Relaxed crystal structures

SrPt6B4 (P-3m1), relaxed in r2SCAN:
{"group": "P-3m1", "cell": {"a": 6.152, "c": 5.277}, "sites": [["Sr", "1a", 0, 0, 0], ["Pt", "6i", 0.4822, 0.5178, 0.2509], ["B", "2d", "1/3", "2/3", 0.573], ["B", "2d", "1/3", "2/3", 0.9248]]}

PrPt4B (P6/mmm), relaxed in r2SCAN:
{"group": "P6/mmm", "cell": {"a": 5.48, "c": 7.656}, "sites": [["Pr", "1a", 0, 0, 0], ["Pr", "1b", 0, 0, 0.5], ["Pt", "2c", "1/3", "2/3", 0], ["Pt", "6i", 0.5, 0, 0.3002], ["B", "2d", "1/3", "2/3", 0.5]]}

Pt3B (P6/mmm), relaxed in r2SCAN:
{"group": "P6/mmm", "cell": {"a": 5.452, "c": 5.446}, "sites": [["Pt", "6i", 0.5, 0, 0.2605], ["B", "2c", "1/3", "2/3", 0]]}
